Relaxed structures from a DFT study of the intrinsic stacking fault on (111) in a random zinc-blende Cd0.5Zn0.5Te alloy

They can include metastable forms and reference structures, such as a clean host or a free molecule. Learned potentials proposed many of the starting structures, and made any amorphous part.

The alloy (36 Cd, 72 Te and 36 Zn atoms), relaxed in r2SCAN:
144
Lattice="13.4346 -7.7565 0 0 15.5129 0 0 -2.5855 21.9609" pbc="T T T"
Zn 6.751 1.216 0.421
Cd 2.263 1.284 0.364
Cd 11.102 1.267 0.396
Zn 4.555 5.124 0.421
Cd 13.43 5.2 0.414
Zn 11.151 -6.486 0.524
Cd 13.399 -2.674 0.522
Zn 8.923 -2.589 0.522
Zn 4.556 -2.542 0.474
Zn 8.977 5.15 0.478
Cd 2.325 9.085 0.458
Cd 6.771 9.07 0.479
Te 6.728 1.097 3.087
Te 4.495 5.198 3.065
Te 9.086 5.183 3.134
Te 11.151 -6.473 3.211
Te 4.578 -2.581 3.155
Te 8.989 -2.615 3.206
Te 11.212 1.095 3.208
Te 2.067 1.349 3.18
Te 13.29 5.221 3.236
Te 13.311 -2.685 3.346
Te 2.405 9.187 3.275
Te 6.766 9.218 3.286
Cd 4.475 2.545 4.007
Zn 13.328 -5.224 4.133
Zn 9.002 -5.139 4.102
Zn 6.788 -1.385 4.071
Cd 2.228 -1.303 4.123
Cd 8.954 2.519 4.116
Cd 2.21 6.49 4.11
Cd 6.782 6.513 4.075
Zn 11.158 6.524 4.136
Zn 4.582 10.454 4.126
Zn 11.154 -1.368 4.158
Cd 13.414 2.562 4.17
Te 13.396 -5.314 6.787
Te 8.917 -5.233 6.772
Te 6.874 -1.38 6.751
Te 11.211 -1.223 6.832
Te 4.479 2.61 6.82
Te 11.128 6.44 6.822
Te 4.6 10.486 6.782
Te 2.079 -1.248 6.937
Te 9.027 2.478 6.941
Te 6.84 6.538 6.897
Te 2.139 6.582 6.925
Te 13.296 2.523 6.984
Zn 13.287 -7.788 7.737
Zn 6.818 -3.888 7.699
Cd 4.539 -0.068 7.688
Zn 8.997 -0.072 7.739
Zn 11.141 3.896 7.716
Cd 11.177 -3.883 7.782
Zn 13.371 0.003 7.823
Cd 2.173 3.9 7.819
Cd 6.761 3.892 7.824
Cd 4.512 7.847 7.814
Zn 9.001 7.798 7.757
Cd 2.213 11.597 7.802
Te 13.237 -7.674 10.401
Te 6.87 -3.966 10.387
Te 8.947 -0.184 10.407
Te 11.103 3.89 10.354
Te 8.95 7.926 10.444
Te 4.455 -0.049 10.494
Te 0.108 7.674 10.494
Te 11.235 -3.855 10.611
Te 6.57 3.975 10.619
Te 4.539 7.805 10.646
Te 2.229 11.458 10.609
Te 2.232 4.065 10.65
Cd 2.155 1.33 11.342
Zn 11.123 -6.391 11.42
Cd 4.564 -2.702 11.416
Zn 8.979 -2.67 11.383
Cd 6.743 1.276 11.448
Cd 11.204 1.252 11.352
Cd 13.379 5.182 11.395
Zn 2.271 8.947 11.443
Zn 6.754 9.09 11.436
Zn 13.403 -2.557 11.476
Zn 4.456 5.287 11.521
Cd 8.92 5.284 11.468
Te 11.044 -6.415 14.106
Te 8.906 -2.674 14.07
Te 13.258 -2.625 14.139
Te 2.346 8.943 14.102
Te 6.735 9.069 14.146
Te 4.613 -2.672 14.233
Te 2.212 1.24 14.154
Te 11.181 1.444 14.18
Te 13.331 5.113 14.224
Te 4.602 5.272 14.19
Te 6.743 1.449 14.262
Te 8.987 5.232 14.302
Zn 11.071 -3.903 15.008
Cd 2.238 3.915 15.023
Zn 4.544 7.799 15.044
Zn 8.908 7.796 15.038
Zn 6.775 -3.926 15.077
Cd 8.978 -0.04 15.137
Cd 13.423 0.028 15.148
Zn 11.165 3.913 15.141
Zn 6.771 3.973 15.081
Cd 13.324 -7.735 15.159
Cd 4.513 -0.014 15.179
Cd 2.249 11.579 15.152
Te 11.054 -3.828 17.699
Te 6.709 -3.696 17.748
Te 6.742 3.851 17.733
Te 8.917 7.773 17.697
Te 4.357 7.867 17.724
Te 2.208 3.716 17.841
Te 11.342 3.812 17.802
Te 0.078 -0.062 17.979
Te 4.4 -0.081 18.002
Te 9.108 -0.068 17.961
Te 0.054 7.906 17.978
Te 2.257 11.677 17.999
Zn 8.931 -2.608 18.744
Cd 13.392 -2.585 18.712
Cd 9.034 5.149 18.745
Cd 4.456 5.201 18.687
Cd 6.679 9.161 18.721
Cd 11.172 -6.445 18.783
Zn 4.491 -2.61 18.794
Zn 2.249 1.243 18.804
Cd 6.757 1.245 18.845
Zn 11.238 1.319 18.767
Zn 2.271 9.147 18.786
Zn 0.006 12.91 18.774
Te 8.847 -2.717 21.417
Te 11.095 1.337 21.416
Te 2.357 1.371 21.446
Te 13.302 5.27 21.423
Te 2.397 9.157 21.449
Te 4.597 -2.646 21.464
Te 4.557 5.038 21.5
Te 0.013 5.15 21.525
Te 11.03 -6.548 21.611
Te 6.731 -6.356 21.553
Te 9.057 5.084 21.578
Te 6.776 1.233 21.683

The alloy (36 Cd, 72 Te and 36 Zn atoms), relaxed in r2SCAN:
144
Lattice="13.4346 -7.7565 0 0 15.5129 0 2.2391 1.2927 21.9611" pbc="T T T"
Zn 6.753 1.223 0.425
Cd 2.255 1.288 0.359
Cd 11.109 1.271 0.389
Zn 4.555 5.121 0.428
Cd 13.433 5.204 0.41
Cd 13.398 -2.679 0.51
Zn 8.926 -2.589 0.521
Zn 4.559 -2.541 0.469
Zn 8.972 5.15 0.48
Zn 11.146 9.024 0.525
Cd 2.335 9.088 0.468
Cd 6.77 9.07 0.49
Te 6.73 1.1 3.089
Te 4.496 5.194 3.069
Te 9.078 5.185 3.139
Te 8.987 -2.615 3.204
Te 11.215 1.092 3.203
Te 2.059 1.346 3.175
Te 13.288 5.22 3.232
Te 11.142 9.033 3.21
Te 4.579 12.928 3.152
Te 13.314 -2.687 3.334
Te 2.409 9.187 3.284
Te 6.765 9.214 3.297
Cd 4.468 2.537 4.001
Zn 13.317 -5.224 4.12
Zn 6.785 -1.383 4.067
Zn 11.157 -1.375 4.149
Cd 8.962 2.519 4.114
Cd 2.212 6.488 4.112
Cd 6.775 6.511 4.098
Zn 11.155 6.517 4.14
Zn 9.001 10.378 4.104
Zn 4.584 10.454 4.137
Cd 2.229 14.207 4.117
Cd 13.413 2.563 4.167
Te 6.865 -1.367 6.748
Te 13.374 -5.309 6.771
Te 11.216 -1.23 6.821
Te 4.477 2.613 6.812
Te 11.131 6.432 6.828
Te 8.921 10.294 6.774
Te 4.61 10.493 6.795
Te 9.041 2.482 6.94
Te 2.151 6.585 6.926
Te 6.835 6.552 6.921
Te 2.081 14.264 6.931
Te 13.302 2.526 6.981
Cd 4.529 -0.056 7.701
Zn 9.002 -0.074 7.714
Zn 11.152 3.888 7.744
Zn 13.291 7.731 7.717
Zn 9.012 7.811 7.75
Zn 6.827 11.643 7.705
Cd 11.174 -3.877 7.818
Zn 13.374 0.002 7.8
Cd 2.156 3.89 7.786
Cd 6.768 3.888 7.807
Cd 2.218 11.598 7.807
Cd 4.507 7.864 7.857
Te 8.945 -0.191 10.378
Te 11.117 3.871 10.39
Te 8.974 7.95 10.432
Te 13.248 7.854 10.378
Te 6.883 11.575 10.395
Te 13.532 -0.084 10.467
Te 4.425 -0.036 10.51
Te 2.193 4.04 10.612
Te 6.564 3.957 10.6
Te 2.23 11.457 10.615
Te 11.226 -3.848 10.652
Te 4.521 7.826 10.695
Zn 8.979 -2.639 11.441
Cd 11.192 1.214 11.365
Cd 2.136 1.334 11.416
Cd 6.745 1.257 11.423
Cd 13.394 5.211 11.382
Zn 4.415 5.258 11.431
Cd 8.907 5.299 11.407
Zn 6.781 9.113 11.414
Zn 11.158 9.115 11.447
Cd 4.563 12.82 11.413
Zn 13.406 -2.54 11.479
Zn 2.216 8.953 11.481
Te 8.951 -2.576 14.147
Te 13.279 -2.522 14.15
Te 4.451 5.139 14.069
Te 2.055 8.97 14.146
Te 11.221 9.09 14.143
Te 6.865 9.157 14.107
Te 2.134 1.22 14.239
Te 6.851 1.214 14.238
Te 11.148 1.199 14.205
Te 8.973 5.348 14.228
Te 13.422 5.319 14.206
Te 4.616 12.825 14.228
Zn 11.135 -3.875 14.982
Cd 4.511 7.8 14.988
Zn 9.021 7.867 15.035
Zn 8.993 -0.062 15.109
Zn 13.321 -0.032 15.089
Cd 2.148 3.903 15.129
Cd 6.739 3.887 15.147
Zn 13.378 7.799 15.123
Cd 2.228 11.63 15.143
Zn 6.808 11.645 15.086
Cd 4.496 -0.032 15.193
Cd 11.196 3.87 15.156
Te 11.16 -3.886 17.653
Te 8.993 7.736 17.693
Te 13.304 0.046 17.759
Te 8.937 0.165 17.776
Te 4.46 7.591 17.811
Te 13.57 7.697 17.788
Te 6.609 11.719 17.756
Te 4.495 0.043 18.03
Te 2.332 3.817 17.955
Te 6.641 3.799 17.976
Te 11.339 3.816 17.976
Te 2.287 11.781 17.98
Cd 8.94 -2.501 18.726
Cd 11.267 9.025 18.75
Cd 2.225 9.05 18.724
Cd 6.708 9.051 18.695
Cd 13.41 -2.598 18.77
Zn 2.236 1.281 18.765
Zn 6.729 1.276 18.807
Zn 11.161 1.271 18.754
Zn 4.497 5.123 18.792
Cd 8.987 5.139 18.833
Zn 13.473 5.204 18.766
Zn 4.511 13.012 18.784
Te 15.534 -6.36 21.416
Te 11.086 1.165 21.426
Te 13.335 5.222 21.416
Te 4.599 5.251 21.435
Te 4.639 13.034 21.45
Te 6.837 1.24 21.474
Te 6.8 8.911 21.506
Te 2.264 9.03 21.534
Te 13.267 -2.677 21.603
Te 8.976 -2.481 21.557
Te 11.291 8.961 21.579
Te 9.012 5.116 21.674

The alloy (36 Cd, 72 Te and 36 Zn atoms), relaxed in r2SCAN:
144
Lattice="13.4346 -7.7565 0 0 15.5129 0 -2.2391 1.2927 21.9633" pbc="T T T"
Zn 6.751 1.223 0.422
Cd 2.247 1.286 0.366
Cd 11.108 1.282 0.393
Zn 4.547 5.119 0.418
Cd -0.013 12.966 0.405
Zn 8.928 -2.586 0.517
Zn 4.564 -2.536 0.467
Cd -0.03 5.08 0.524
Zn 8.97 5.149 0.481
Zn 11.144 9.02 0.529
Cd 2.34 9.089 0.459
Cd 6.773 9.071 0.479
Te 4.584 -2.582 3.149
Te 6.736 1.098 3.086
Te 4.488 5.194 3.061
Te 9.083 5.183 3.137
Te 8.995 -2.612 3.202
Te 11.214 1.097 3.208
Te 2.059 1.35 3.18
Te 11.143 9.033 3.215
Te -0.148 12.977 3.227
Te -0.12 5.069 3.347
Te 2.413 9.188 3.278
Te 6.77 9.21 3.286
Cd 4.476 2.538 3.992
Zn 8.998 -5.132 4.103
Zn 6.791 -1.386 4.066
Zn -0.118 2.53 4.132
Cd 8.959 2.522 4.123
Cd 2.209 6.493 4.117
Cd 6.773 6.504 4.081
Zn 11.158 6.518 4.145
Zn 4.591 10.454 4.123
Cd 2.229 14.206 4.105
Zn 11.161 -1.367 4.16
Cd -0.017 10.319 4.166
Te 6.872 -1.374 6.746
Te 11.22 -1.215 6.835
Te -0.063 2.448 6.784
Te 4.488 2.603 6.803
Te 11.129 6.439 6.833
Te 8.906 10.297 6.772
Te 4.61 10.49 6.778
Te 9.031 2.492 6.949
Te 6.828 6.535 6.903
Te 2.135 6.587 6.932
Te 2.074 14.27 6.918
Te -0.135 10.29 6.981
Zn 6.811 -3.872 7.723
Cd 4.531 -0.071 7.678
Zn 8.999 -0.064 7.716
Zn 11.15 3.895 7.744
Zn 8.993 7.809 7.729
Zn -0.142 15.488 7.735
Cd 11.161 -3.872 7.805
Cd 2.174 3.884 7.769
Cd 6.755 3.887 7.842
Zn -0.059 7.779 7.838
Cd 4.505 7.858 7.824
Cd 2.224 11.604 7.781
Te 6.849 -3.941 10.42
Te 8.939 -0.177 10.378
Te 11.123 3.876 10.389
Te 8.946 7.948 10.406
Te -0.174 15.605 10.402
Te 4.434 -0.062 10.484
Te 0.117 7.704 10.512
Te 11.213 -3.844 10.635
Te 2.237 4.032 10.593
Te 6.556 3.954 10.639
Te 2.258 11.47 10.585
Te 4.53 7.818 10.657
Zn 11.13 -6.405 11.393
Zn 8.957 -2.633 11.411
Cd 6.725 1.242 11.44
Cd 11.178 1.227 11.393
Cd 2.17 1.33 11.408
Zn -0.001 5.195 11.397
Cd 8.913 5.307 11.395
Zn 6.76 9.097 11.429
Cd -0.02 12.947 11.379
Zn 4.422 5.283 11.481
Zn 2.281 8.989 11.488
Cd 4.549 12.833 11.503
Te -0.022 5.144 14.041
Te 8.797 -2.534 14.1
Te 4.474 5.336 14.138
Te 11.105 8.976 14.067
Te 6.757 9.106 14.132
Te 2.352 1.21 14.227
Te 11.008 1.24 14.228
Te 8.955 5.326 14.215
Te 2.354 9.129 14.164
Te 0.118 12.847 14.202
Te 6.68 1.185 14.264
Te 4.489 12.919 14.336
Cd 0.006 7.776 15.031
Zn 4.549 7.846 15.005
Zn 6.701 11.624 15.046
Cd 11.104 -3.88 15.059
Zn 8.852 -0.06 15.114
Zn 4.499 -0.042 15.147
Cd 2.256 3.884 15.134
Cd 6.703 3.887 15.126
Zn 8.931 7.824 15.07
Zn 2.287 11.635 15.105
Cd 11.193 3.907 15.187
Cd -0.015 15.499 15.179
Te 4.529 7.721 17.669
Te 9.114 7.706 17.746
Te 6.704 11.615 17.703
Te 8.824 0.025 17.783
Te 4.449 0.177 17.805
Te -0.023 7.581 17.843
Te 2.109 11.713 17.774
Te 11.293 -3.952 17.901
Te 0.01 0.046 18.017
Te 2.166 3.803 17.965
Te 6.861 3.821 17.956
Te 11.242 4.023 18.013
Cd 4.456 -2.505 18.715
Cd 11.172 1.286 18.739
Zn 8.989 5.219 18.748
Cd 2.246 9.035 18.686
Cd 6.806 8.996 18.746
Cd 8.964 -2.616 18.795
Zn 2.237 1.286 18.811
Zn 6.685 1.279 18.757
Zn 0.011 5.104 18.786
Cd 4.513 5.134 18.836
Zn 11.193 9.043 18.759
Zn 0.026 13.022 18.804
Te 11.052 -6.356 21.408
Te 6.611 1.172 21.428
Te 0.113 5.243 21.43
Te 8.849 5.229 21.403
Te 2.351 1.246 21.477
Te 11.218 1.275 21.549
Te 2.325 8.908 21.499
Te 0.158 13.044 21.463
Te 8.797 -2.679 21.62
Te 4.499 -2.478 21.553
Te 6.815 8.955 21.577
Te 4.53 5.116 21.675

The alloy (36 Cd, 72 Te and 36 Zn atoms), relaxed in r2SCAN:
144
Lattice="13.4346 -7.7565 0 0 15.5129 0 2.2391 1.2927 21.9651" pbc="T T T"
Zn 6.737 1.209 0.418
Cd 2.254 1.307 0.385
Cd 11.11 1.259 0.408
Zn 4.56 5.129 0.414
Cd 13.407 5.199 0.385
Cd 13.422 -2.667 0.486
Zn 4.547 -2.553 0.464
Zn 8.922 -2.598 0.538
Zn 8.954 5.138 0.487
Zn 11.14 9.025 0.539
Cd 2.36 9.11 0.468
Cd 6.757 9.071 0.489
Te 6.723 1.097 3.085
Te 4.497 5.2 3.053
Te 9.075 5.176 3.141
Te 4.575 12.924 3.148
Te 8.99 -2.617 3.216
Te 11.217 1.091 3.218
Te 2.063 1.36 3.194
Te 13.281 5.218 3.212
Te 11.143 9.037 3.223
Te 13.318 -2.685 3.319
Te 2.418 9.195 3.283
Te 6.764 9.216 3.297
Cd 4.477 2.551 4.007
Zn 13.317 -5.214 4.133
Zn 6.783 -1.388 4.064
Cd 8.954 2.511 4.118
Cd 2.211 6.491 4.097
Cd 6.775 6.51 4.088
Zn 11.154 6.515 4.136
Zn 8.998 10.376 4.115
Zn 4.588 10.458 4.147
Cd 2.22 14.206 4.096
Zn 11.166 -1.377 4.157
Cd 13.419 2.568 4.166
Te 6.869 -1.38 6.744
Te 13.379 -5.298 6.786
Te 11.227 -1.228 6.832
Te 4.48 2.617 6.818
Te 11.125 6.437 6.824
Te 8.916 10.29 6.785
Te 4.607 10.495 6.803
Te 9.035 2.475 6.944
Te 6.829 6.534 6.909
Te 2.148 6.585 6.912
Te 2.069 14.269 6.911
Te 13.303 2.534 6.981
Cd 4.527 -0.067 7.662
Zn 9.003 -0.083 7.713
Zn 11.145 3.894 7.731
Zn 13.286 7.737 7.719
Zn 8.994 7.8 7.743
Zn 6.823 11.635 7.728
Cd 11.169 -3.876 7.826
Zn 13.39 0.015 7.81
Cd 2.167 3.901 7.803
Cd 6.769 3.881 7.831
Cd 4.507 7.855 7.833
Cd 2.216 11.612 7.806
Te 8.95 -0.199 10.376
Te 11.115 3.886 10.375
Te 8.944 7.935 10.424
Te 13.251 7.86 10.382
Te 6.883 11.561 10.424
Te 4.44 -0.051 10.466
Te 13.576 -0.055 10.48
Te 6.581 3.95 10.627
Te 2.226 4.061 10.632
Te 2.241 11.49 10.614
Te 11.233 -3.848 10.66
Te 4.532 7.812 10.667
Cd 11.204 1.226 11.312
Zn 8.984 -2.644 11.447
Cd 6.742 1.242 11.415
Cd 2.168 1.337 11.36
Cd 13.391 5.213 11.382
Cd 8.92 5.3 11.441
Zn 6.754 9.089 11.438
Zn 11.125 9.102 11.407
Cd 4.576 12.833 11.438
Zn 13.418 -2.526 11.453
Zn 4.449 5.269 11.476
Zn 2.281 8.99 11.48
Te 8.941 -2.607 14.145
Te 13.326 -2.479 14.104
Te 11.177 1.185 14.135
Te 4.609 5.233 14.12
Te 11.04 8.996 14.078
Te 6.741 9.08 14.138
Te 2.358 9.159 14.139
Te 6.733 1.119 14.224
Te 2.238 1.29 14.169
Te 13.293 5.267 14.2
Te 8.943 5.286 14.267
Te 4.605 12.875 14.255
Cd 13.335 -5.156 15.008
Zn 11.122 -1.304 15.02
Zn 6.732 6.544 15.038
Zn 4.568 10.359 15.048
Zn 8.934 10.357 14.992
Zn 6.766 -1.367 15.121
Cd 8.951 2.586 15.147
Cd 13.413 2.596 15.123
Cd 2.266 6.492 15.082
Zn 11.137 6.524 15.088
Cd 4.524 2.599 15.175
Cd 2.253 14.177 15.192
Te 11.223 -1.175 17.697
Te 6.638 6.377 17.708
Te 11.269 6.393 17.747
Te 9.008 10.367 17.665
Te 4.475 10.52 17.725
Te 13.566 -5.233 17.825
Te 6.598 -1.215 17.788
Te 2.361 6.392 17.902
Te 8.912 2.438 17.968
Te 4.493 2.553 18.017
Te 13.293 2.633 17.955
Te 2.22 14.217 18.027
Cd 8.941 -2.506 18.717
Cd 6.705 9.045 18.651
Cd 2.257 9.089 18.735
Zn 4.487 12.996 18.739
Cd 13.412 -2.597 18.801
Zn 6.69 1.246 18.808
Zn 2.256 1.28 18.79
Zn 11.144 1.257 18.776
Zn 4.531 5.128 18.751
Cd 8.956 5.142 18.808
Zn 13.406 5.176 18.754
Cd 11.242 9.017 18.778
Te 15.537 -6.344 21.443
Te 13.301 5.202 21.414
Te 4.622 5.253 21.408
Te 4.624 13.045 21.418
Te 6.809 1.227 21.483
Te 11.084 1.153 21.453
Te 6.8 8.912 21.474
Te 2.286 9.058 21.549
Te 13.271 -2.673 21.63
Te 8.972 -2.481 21.556
Te 11.282 8.953 21.608
Te 9.002 5.104 21.655

The alloy (36 Cd, 72 Te and 36 Zn atoms), relaxed in r2SCAN:
144
Lattice="13.4346 -7.7565 0 0 15.5129 0 -2.2391 1.2927 21.9615" pbc="T T T"
Zn 6.733 1.219 0.447
Cd 2.215 1.312 0.37
Cd 11.108 1.275 0.39
Zn 4.537 5.119 0.416
Cd 13.366 5.237 0.407
Zn 8.922 -2.599 0.526
Zn 4.531 -2.533 0.467
Cd -0.039 5.078 0.512
Zn 8.965 5.15 0.474
Zn 11.137 9.026 0.526
Cd 2.322 9.116 0.461
Cd 6.773 9.074 0.5
Te 6.722 1.098 3.107
Te 4.483 5.186 3.06
Te 9.076 5.182 3.13
Te 4.575 -2.585 3.151
Te 8.992 -2.618 3.209
Te 11.215 1.099 3.206
Te 2.048 1.356 3.182
Te 11.139 9.037 3.213
Te -0.165 12.984 3.226
Te -0.126 5.072 3.334
Te 2.406 9.199 3.281
Te 6.764 9.212 3.306
Cd 4.461 2.538 4.014
Zn 8.998 -5.136 4.114
Zn 6.786 -1.391 4.07
Zn -0.124 2.539 4.133
Cd 8.957 2.52 4.118
Cd 2.206 6.497 4.099
Cd 6.766 6.501 4.078
Zn 11.144 6.521 4.144
Zn 4.582 10.458 4.142
Cd 2.219 14.207 4.097
Zn 11.158 -1.367 4.156
Cd -0.022 10.327 4.172
Te 6.875 -1.38 6.751
Te 11.229 -1.226 6.83
Te -0.051 2.456 6.783
Te 4.485 2.607 6.824
Te 11.126 6.432 6.83
Te 8.919 10.29 6.783
Te 4.607 10.495 6.801
Te 9.037 2.476 6.944
Te 6.837 6.533 6.901
Te 2.145 6.589 6.914
Te 2.074 14.269 6.911
Te -0.127 10.292 6.987
Zn 6.824 -3.879 7.725
Cd 4.53 -0.075 7.679
Zn 9.011 -0.081 7.719
Zn 11.148 3.885 7.74
Zn 9 7.801 7.742
Zn -0.146 15.491 7.711
Cd 11.173 -3.878 7.818
Cd 2.175 3.903 7.794
Cd 6.771 3.884 7.832
Zn -0.049 7.773 7.821
Cd 4.513 7.852 7.821
Cd 2.221 11.615 7.815
Te 6.881 -3.95 10.421
Te 8.962 -0.202 10.383
Te 11.114 3.859 10.385
Te 8.956 7.936 10.422
Te -0.184 15.615 10.371
Te 4.431 -0.056 10.485
Te 0.13 7.696 10.492
Te 6.59 3.957 10.629
Te 2.24 4.07 10.621
Te 2.237 11.498 10.624
Te 11.236 -3.859 10.65
Te 4.537 7.812 10.655
Zn 11.14 -6.416 11.417
Zn 8.991 -2.653 11.439
Cd 6.747 1.243 11.39
Cd 11.203 1.211 11.384
Cd 2.154 1.352 11.351
Zn -0.012 5.212 11.44
Cd 8.936 5.303 11.437
Zn 6.763 9.087 11.42
Cd -0.062 12.973 11.378
Zn 4.461 5.277 11.486
Zn 2.282 8.987 11.456
Cd 4.579 12.827 11.465
Te 8.964 -2.629 14.134
Te -0.097 5.235 14.088
Te 4.631 5.244 14.133
Te 11.075 8.994 14.096
Te 2.372 9.15 14.109
Te 6.767 9.069 14.112
Te 6.751 1.114 14.197
Te 11.183 1.16 14.215
Te 2.206 1.319 14.159
Te -0.173 13.048 14.196
Te 4.624 -2.655 14.286
Te 8.975 5.292 14.262
Zn 11.155 -1.366 15.046
Cd 2.257 6.486 15.044
Zn 6.773 6.547 15.034
Zn 4.592 10.316 15.031
Zn 8.956 10.336 14.976
Zn 6.807 -1.369 15.1
Cd -0.1 2.601 15.141
Cd 4.528 2.584 15.114
Cd 0.012 10.378 15.082
Cd 2.248 14.188 15.109
Cd 8.937 2.6 15.162
Zn 11.129 6.546 15.174
Te 9.093 -5.228 17.65
Te 11.318 -1.37 17.724
Te 6.781 6.389 17.707
Te 4.535 10.337 17.699
Te 6.779 -1.182 17.757
Te 2.11 -1.204 17.93
Te 4.433 2.429 17.943
Te 2.166 6.354 17.857
Te 11.166 6.494 17.866
Te -0.008 10.551 17.903
Te -0.004 2.555 17.986
Te 8.812 2.647 17.983
Cd 4.484 -2.527 18.731
Cd 11.187 1.281 18.719
Zn -0.003 5.12 18.738
Zn 8.941 5.214 18.704
Cd 2.237 9.043 18.721
Cd 6.813 9.016 18.735
Zn 11.183 9.043 18.71
Cd 8.995 -2.627 18.759
Zn 2.203 1.281 18.833
Zn 6.663 1.269 18.791
Cd 4.515 5.109 18.841
Zn -0.05 13.056 18.795
Te 11.034 -6.337 21.377
Te 8.825 5.217 21.374
Te 0.104 5.259 21.398
Te 6.593 1.163 21.463
Te 2.32 1.259 21.503
Te 11.221 1.274 21.538
Te 2.315 8.921 21.535
Te 0.1 13.076 21.462
Te 8.791 -2.682 21.591
Te 4.482 -2.477 21.571
Te 6.809 8.96 21.572
Te 4.525 5.108 21.68

The alloy (36 Cd, 72 Te and 36 Zn atoms), relaxed in r2SCAN:
144
Lattice="13.4346 -7.7565 0 0 15.5129 0 0 -2.5855 21.959" pbc="T T T"
Zn 6.747 1.197 0.422
Cd 11.097 1.241 0.431
Cd 2.257 1.285 0.368
Zn 4.555 5.116 0.433
Cd 13.395 5.217 0.396
Cd 13.401 -2.666 0.498
Zn 8.922 -2.582 0.51
Zn 4.559 -2.528 0.468
Zn 8.973 5.128 0.46
Cd 2.337 9.121 0.46
Cd 6.776 9.083 0.5
Zn 11.139 -6.482 0.551
Te 4.581 -2.583 3.149
Te 6.726 1.089 3.088
Te 4.498 5.189 3.073
Te 9.081 5.177 3.123
Te 11.148 -6.473 3.231
Te 8.991 -2.614 3.198
Te 11.207 1.089 3.234
Te 2.065 1.351 3.182
Te 13.279 5.221 3.22
Te 13.314 -2.685 3.328
Te 2.41 9.195 3.28
Te 6.77 9.217 3.306
Cd 4.475 2.537 4.015
Zn 13.327 -5.216 4.134
Zn 9.003 -5.129 4.114
Zn 6.79 -1.391 4.069
Cd 2.223 -1.308 4.099
Cd 8.945 2.521 4.121
Cd 2.211 6.492 4.099
Cd 6.782 6.506 4.084
Zn 11.15 6.515 4.139
Zn 4.586 10.458 4.136
Zn 11.16 -1.381 4.163
Cd 13.414 2.568 4.168
Te 6.874 -1.377 6.747
Te 13.389 -5.298 6.789
Te 8.922 -5.216 6.785
Te 11.225 -1.229 6.835
Te 4.478 2.616 6.827
Te 11.123 6.435 6.826
Te 4.61 10.496 6.793
Te 2.072 -1.236 6.911
Te 9.029 2.483 6.947
Te 6.837 6.53 6.908
Te 2.149 6.585 6.914
Te 13.301 2.532 6.983
Zn 13.282 -7.778 7.717
Zn 6.824 -3.876 7.721
Cd 4.532 -0.068 7.672
Zn 9.006 -0.075 7.715
Zn 11.145 3.89 7.737
Zn 8.996 7.806 7.742
Cd 11.179 -3.878 7.827
Zn 13.388 0.01 7.811
Cd 2.17 3.907 7.822
Cd 4.514 7.856 7.821
Cd 2.217 11.617 7.787
Cd 6.762 3.882 7.852
Te 13.234 -7.667 10.378
Te 6.879 -3.948 10.416
Te 8.959 -0.195 10.377
Te 11.112 3.871 10.382
Te 8.941 7.94 10.423
Te 4.438 -0.056 10.477
Te 0.138 7.686 10.48
Te 2.243 11.494 10.592
Te 11.24 -3.852 10.661
Te 6.571 3.938 10.65
Te 2.224 4.063 10.655
Te 4.536 7.81 10.656
Cd 11.216 1.214 11.341
Cd 2.148 1.327 11.339
Zn 11.122 -6.41 11.416
Cd 4.573 -2.687 11.448
Zn 8.989 -2.646 11.424
Cd 6.747 1.222 11.433
Cd 13.391 5.199 11.382
Cd 8.916 5.302 11.422
Zn 2.279 8.993 11.436
Zn 6.75 9.098 11.432
Zn 13.415 -2.531 11.49
Zn 4.448 5.279 11.501
Te 11.039 -6.507 14.089
Te 8.95 -2.614 14.116
Te 13.315 -2.486 14.149
Te 2.203 1.267 14.146
Te 4.607 5.266 14.148
Te 6.736 9.101 14.131
Te 2.351 9.177 14.085
Te 6.752 1.074 14.242
Te 11.207 1.163 14.167
Te 13.296 5.25 14.201
Te 8.947 5.299 14.245
Te 4.602 -2.656 14.267
Zn 8.928 -5.141 14.989
Zn 6.758 6.579 15.038
Cd 13.336 -5.167 15.065
Zn 6.782 -1.428 15.14
Zn 11.096 -1.323 15.081
Cd 4.514 2.581 15.052
Cd 8.967 2.593 15.09
Cd 2.249 6.542 15.075
Zn 11.146 6.526 15.068
Zn 4.539 10.338 15.053
Cd 2.253 -1.348 15.197
Cd 0.003 10.346 15.161
Te 8.997 -5.05 17.669
Te 11.338 6.429 17.72
Te 6.756 6.513 17.704
Te 4.344 10.415 17.738
Te 6.69 -1.465 17.812
Te 11.043 -1.242 17.773
Te 0.123 2.527 17.888
Te 4.411 2.489 17.872
Te 9.034 2.512 17.903
Te 2.22 6.673 17.894
Te 2.253 -1.332 18.031
Te 13.413 2.593 18.001
Zn 8.92 -2.604 18.703
Cd 13.383 -2.539 18.724
Zn 11.194 1.259 18.743
Cd 4.473 5.184 18.721
Cd 6.697 9.167 18.703
Cd 11.184 -6.472 18.781
Zn 4.479 -2.639 18.751
Zn 2.268 1.24 18.785
Cd 6.728 1.18 18.841
Cd 9.03 5.193 18.769
Zn 13.431 5.167 18.761
Zn 2.24 9.172 18.782
Te 8.846 -2.713 21.393
Te 4.588 -2.642 21.438
Te 11.086 1.292 21.405
Te 2.363 1.37 21.438
Te 13.283 5.299 21.418
Te 2.385 9.199 21.446
Te 6.731 -6.35 21.543
Te 4.564 5.038 21.535
Te 0.026 5.175 21.54
Te 11.025 -6.554 21.609
Te 9.054 5.082 21.602
Te 6.765 1.207 21.68
